Relaxed surfaces of CdGa4P4S (R3m)

Miller indices refer to the conventional cell with roughly a = 3.9 Å, c = 48.8 Å. A slab's termination, or an adsorbate's site, needn't be the most stable one. Unless it was free, the lattice is the bulk crystal's, which may come from another functional.

A (11-20) slab (6 Cd, 24 Ga, 24 P and 6 S atoms), relaxed in r2SCAN:
60
Lattice="6.729 0 0 2.243 16.1515 0 0 0 24.0925" pbc="T T F"
S 4.476 14.874 6.816
P 6.753 2.616 6.994
P 6.807 11.93 7.009
P 4.513 5.69 7.05
P 2.294 8.813 7.05
Cd 0.214 0.18 7.386
Ga 4.759 12.802 7.602
Ga 4.706 3.452 7.653
Ga 2.478 6.581 7.68
Ga 6.984 9.703 7.664
Cd 5.538 16.049 8.85
Ga 7.789 12.646 9.04
S 7.822 14.952 9.037
P 3.251 2.402 9.135
Ga 1.012 3.205 9.058
Ga 5.523 6.358 9.087
Ga 3.299 9.513 9.079
P 1.029 5.583 9.187
P 5.531 8.731 9.185
P 3.305 11.893 9.167
P 6.646 2.437 11.045
P 6.697 11.915 11.043
S 4.459 14.956 10.97
Ga 4.393 3.185 11.105
P 4.408 5.579 11.051
Ga 2.171 6.361 11.126
P 2.193 8.751 11.06
Ga 6.682 9.53 11.116
Ga 4.446 12.657 11.113
Cd 8.88 16.079 11.1
P 3.281 2.437 13.048
Ga 1.029 3.185 12.988
P 1.044 5.579 13.042
Ga 5.535 6.361 12.967
P 5.558 8.751 13.032
Ga 3.318 9.53 12.976
P 3.332 11.915 13.05
Ga 7.811 12.657 12.98
Cd 5.516 16.079 12.992
S 7.823 14.956 13.122
P 4.393 5.583 14.905
P 2.167 8.731 14.908
P 6.669 11.893 14.926
P 6.615 2.402 14.957
Ga 4.377 3.205 15.035
Ga 2.159 6.358 15.006
Ga 6.663 9.513 15.013
Ga 4.424 12.646 15.053
S 4.457 14.952 15.055
Cd 8.903 16.049 15.243
Ga 1.342 3.452 16.44
Ga 5.842 6.581 16.412
Ga 3.62 9.703 16.428
Ga 8.124 12.802 16.491
Cd 3.578 0.18 16.706
P 1.148 5.69 17.042
P 5.659 8.813 17.042
P 3.388 2.616 17.099
P 3.443 11.93 17.083
S 7.841 14.874 17.277

A (0 1 -1 20) slab (6 Cd, 24 Ga, 24 P and 6 S atoms), relaxed in r2SCAN with the first 20 atoms held:
60
Lattice="3.885 0 0 0 27.6401 0 0 0 24.582" pbc="T T F"
S 0 12.723 11.122
Ga 1.942 8.65 11.224
P 0 1.828 11.346
Ga 1.942 3.185 11.312
P 0 7.303 11.272
Cd 1.942 14.328 11.433
P 0 23.994 11.421
Ga 1.942 25.351 11.386
P 0 18.519 11.494
Ga 1.942 19.877 11.461
S 1.942 9.992 13.088
P 1.942 4.573 13.239
Ga 0 5.92 13.19
Ga 0 0.455 13.278
P 1.942 26.738 13.312
Cd 0 11.598 13.399
Ga 0 17.147 13.427
P 1.942 21.264 13.387
Ga 0 22.62 13.352
P 1.942 15.788 13.46
S 0 18.325 6.925
P 0 7.124 7.248
P 0 12.695 7.232
P 0 1.663 7.322
P 0 23.803 7.409
Cd 1.942 19.674 7.621
Ga 1.942 8.258 7.825
Ga 1.942 2.78 7.899
Ga 1.942 13.812 7.86
Ga 1.942 24.921 7.968
Ga 0 11.41 9.198
S 1.942 15.598 9.188
Cd 0 17.338 9.227
Ga 0 5.927 9.298
P 1.942 10.049 9.312
Ga 0 0.439 9.371
P 1.942 4.577 9.39
P 1.942 26.734 9.448
P 1.942 21.265 9.543
Ga 0 22.592 9.482
S 0 7.255 15.094
P 0 1.841 15.186
Ga 1.942 3.15 15.182
P 0 18.587 15.337
P 0 24.056 15.267
Ga 1.942 25.399 15.307
Cd 1.942 8.941 15.446
P 0 13.113 15.398
Ga 1.942 19.944 15.381
Ga 1.942 14.48 15.454
Ga 0 0.106 16.752
Cd 0 5.517 16.805
Ga 0 22.307 16.806
Ga 0 11.351 16.9
Ga 0 16.839 16.867
S 1.942 4.119 17.307
P 1.942 21.198 17.413
P 1.942 26.65 17.351
P 1.942 15.722 17.483
P 1.942 10.252 17.568

A (11-26) slab (6 Cd, 24 Ga, 24 P and 6 S atoms), relaxed in r2SCAN with the first 24 atoms held:
60
Lattice="6.729 0 0 2.243 16.6121 0 0 0 26.311" pbc="T T F"
P 6.729 10.682 10.967
Ga 4.486 11.409 11.142
P 1.122 4.125 11.388
Ga 5.608 4.867 11.566
S 4.486 13.642 11.679
Cd 2.243 14.8 11.958
P 5.608 7.175 12.122
Ga 3.365 7.919 12.301
P 6.729 0.616 12.542
Ga 4.486 1.362 12.721
P 3.365 10.227 12.856
Ga 7.851 10.955 13.031
P 4.486 3.67 13.277
Ga 2.243 4.413 13.455
S 7.851 13.188 13.568
Cd 5.608 14.345 13.846
P 2.243 6.72 14.01
Ga 6.729 7.464 14.189
P 3.365 0.162 14.431
Ga 1.122 0.908 14.61
P 6.729 9.773 14.745
Ga 4.486 10.5 14.919
P 1.122 3.216 15.165
Ga 5.608 3.958 15.344
P 6.461 10.811 7.354
S 4.615 14.458 7.547
Ga 4.737 12.267 7.854
P 5.862 8.73 8.062
Cd 2.559 15.766 8.417
P 6.874 1.624 8.604
Ga 3.751 8.926 8.932
P 3.192 11.155 9.129
Ga 7.667 11.788 9.177
Ga 4.826 2.291 9.416
P 4.695 4.63 9.353
S 7.85 14.05 9.624
Cd 5.592 15.18 9.877
Ga 2.64 5.265 10.088
P 2.27 7.599 10.154
Ga 6.693 8.416 10.344
P 3.338 0.989 10.63
Ga 1.099 1.797 10.772
S 4.497 12.739 15.492
P 5.547 6.308 15.847
Cd 2.211 13.771 15.905
Ga 3.283 7.115 16.137
P 2.212 16.262 16.29
Ga 1.489 10.34 16.461
Ga 4.455 0.399 16.561
P 3.53 9.384 16.765
P 4.478 2.723 17.01
Ga 2.309 3.614 17.31
Cd 5.836 13.662 17.448
S 7.896 12.198 17.65
Ga 6.869 5.727 17.689
P 2.39 5.911 17.936
Ga 1.437 0.299 17.985
Ga 6.174 3.462 18.409
P 5.714 15.926 18.409
P 1.301 2.327 19.08

A (11-23) slab (6 Cd, 24 Ga, 24 P and 6 S atoms), relaxed in r2SCAN with the first 24 atoms held:
60
Lattice="6.729 0 0 -1.1215 16.2679 0 0 0 25.6681" pbc="T T F"
P 3.365 1.789 10.672
Ga 1.122 2.551 10.764
P 1.122 4.908 11.047
Ga 5.608 5.666 11.138
P 5.608 8.022 11.422
Ga 3.365 8.782 11.513
P 3.365 11.14 11.797
Ga 1.122 11.882 11.886
S 1.122 14.163 12.16
Cd 5.608 15.345 12.302
P 0 1.557 12.601
Ga 4.486 2.319 12.692
P 4.486 4.676 12.976
Ga 2.243 5.434 13.067
P 2.243 7.79 13.35
Ga 0 8.55 13.442
P 0 10.908 13.725
Ga 4.486 11.65 13.815
S 4.486 13.931 14.089
Cd 2.243 15.113 14.231
P 3.365 1.325 14.529
Ga 1.122 2.087 14.621
P 1.122 4.444 14.904
Ga 5.608 5.202 14.996
P 1.193 5.303 7.074
P 5.707 8.606 7.449
Ga 6.049 6.312 7.732
P 3.487 11.665 7.79
S 1.186 14.633 8.001
Ga 3.661 9.365 8.169
Ga 1.452 12.468 8.474
P 0.205 2.149 8.6
Cd -0.878 15.944 8.702
P 4.466 5.169 9.105
Ga 2.152 5.826 9.064
Ga 4.888 2.89 9.268
P 2.218 8.194 9.544
Ga -0.003 9.008 9.53
P -0.022 11.37 9.895
Ga 4.456 12.116 9.892
S 4.481 14.41 10.193
Cd 2.211 15.561 10.177
P 5.575 7.556 15.256
Ga 3.33 8.31 15.4
P 3.34 10.691 15.652
Ga 1.082 11.407 15.797
S 1.146 13.725 16.125
Cd 5.538 14.692 16.278
P 6.572 1 16.365
Ga 2.564 5.274 16.534
Ga 4.366 2.069 16.56
Ga 0.3 8.337 16.869
P 4.624 4.344 16.997
Ga 4.81 11.375 17.296
P 2.35 7.422 17.375
Ga 1.526 1.172 17.804
P 0.139 10.482 17.767
Cd 2.571 14.815 17.896
S 4.592 13.387 18.3
P 3.551 0.967 18.606
